Relaxed crystal structures

Gd2MoO6 (C2/c), relaxed in r2SCANh:
{"group": "C2/c", "cell": {"a": 16.517, "b": 11.17, "c": 5.415, "beta": 108.29}, "sites": [["Gd", "4e", 0, 0.1094, 0.25], ["Gd", "4e", 0, 0.6348, 0.25], ["Gd", "8f", 0.169, 0.1166, 0.8808], ["Mo", "8f", 0.1543, 0.3587, 0.4396], ["O", "8f", 0.0732, 0.2369, 0.5858], ["O", "8f", 0.0809, 0.4664, 0.4843], ["O", "8f", 0.0921, 0.0175, 0.0793], ["O", "8f", 0.1064, 0.2797, 0.1394], ["O", "8f", 0.2274, 0.2973, 0.7352], ["O", "8f", 0.2332, 0.4466, 0.3623]]}

V4Mo2O13 (P1), relaxed in r2SCAN+U:
{"group": "P1", "cell": {"a": 5.064, "b": 5.226, "c": 9.137, "alpha": 99.43, "beta": 89.63, "gamma": 98.81}, "sites": [["V", "1a", 0, 0, 0], ["V", "1a", 0.1394, 0.7737, 0.6768], ["V", "1a", 0.5086, 0.2395, 0.2517], ["V", "1a", 0.7331, 0.1103, 0.6195], ["Mo", "1a", 0.0408, 0.718, 0.3205], ["Mo", "1a", 0.4609, 0.5124, 0.9103], ["O", "1a", 0.0115, 0.912, 0.5005], ["O", "1a", 0.2089, 0.4558, 0.3297], ["O", "1a", 0.2061, 0.9255, 0.1949], ["O", "1a", 0.2867, 0.321, 0.0391], ["O", "1a", 0.2827, 0.778, 0.8833], ["O", "1a", 0.4775, 0.3031, 0.7445], ["O", "1a", 0.4722, 0.8203, 0.6048], ["O", "1a", 0.602, 0.1795, 0.4139], ["O", "1a", 0.7123, 0.597, 0.2584], ["O", "1a", 0.7369, 0.122, 0.1122], ["O", "1a", 0.7894, 0.6347, 0.9693], ["O", "1a", 0.9353, 0.0217, 0.7832], ["O", "1a", 0.9712, 0.4698, 0.6383]]}

V4Mo2O13 (C2/m), relaxed in r2SCAN+U:
{"group": "C2/m", "cell": {"a": 12.01, "b": 3.802, "c": 10.354, "beta": 100.48}, "sites": [["V", "4i", 0.3503, 0, 0.9952], ["Mo", "4i", 0.4061, 0, 0.3621], ["V", "4i", 0.7085, 0, 0.3612], ["O", "4i", 0.1835, 0, 1.0022], ["O", "4i", 0.8754, 0, 0.3844], ["O", "4i", 0.2452, 0, 0.4026], ["O", "2b", 0.5, 0, 0], ["O", "4i", 0.3865, 0, 0.1928], ["O", "4i", 0.6752, 0, 0.2006], ["O", "4i", 0.568, 0, 0.4229]]}

VMo3O6 (R3), relaxed in r2SCAN+U:
{"group": "R3", "cell": {"a": 5.235, "c": 14.612}, "sites": [["Mo", "3a", 0, 0, 0], ["Mo", "3a", 0, 0, 0.1923], ["Mo", "3a", 0, 0, 0.4996], ["V", "3a", 0, 0, 0.695], ["O", "9b", -0.0086, 0.6957, 0.5996], ["O", "9b", -0.0155, 0.3083, 0.0949]]}

V2Mo2O11 (R-3m), relaxed in r2SCAN+U:
{"group": "R-3m", "cell": {"a": 5.403, "c": 25.034}, "sites": [["V", "6c", 0, 0, 0.1311], ["Mo", "6c", 0, 0, 0.3891], ["O", "6c", 0, 0, 0.3208], ["O", "9d", 0.5, 0, 0.5], ["O", "18h", 0.1562, 0.8438, 0.0814]]}

V2Mo2O11 (P21/m), relaxed in r2SCAN+U:
{"group": "P2_1/m", "cell": {"a": 7.549, "b": 6.842, "c": 7.886, "beta": 104.15}, "sites": [["V", "2e", 0.8325, 0.25, 0.5365], ["V", "2e", 0.2902, 0.25, 0.9589], ["Mo", "2e", 0.8465, 0.25, 0.0363], ["Mo", "2e", 0.3208, 0.25, 0.5393], ["O", "2e", 1.0493, 0.25, 0.6453], ["O", "2e", 0.789, 0.25, 0.8133], ["O", "2e", 0.0872, 0.25, 0.0817], ["O", "2e", 0.8457, 0.25, 0.3346], ["O", "2e", 0.532, 0.25, 0.4899], ["O", "2e", 0.4589, 0.25, 1.1207], ["O", "2e", 0.4045, 0.25, 0.7764], ["O", "4f", 0.783, 0.5286, 0.5571], ["O", "4f", 0.2336, 0.5083, 0.9217]]}
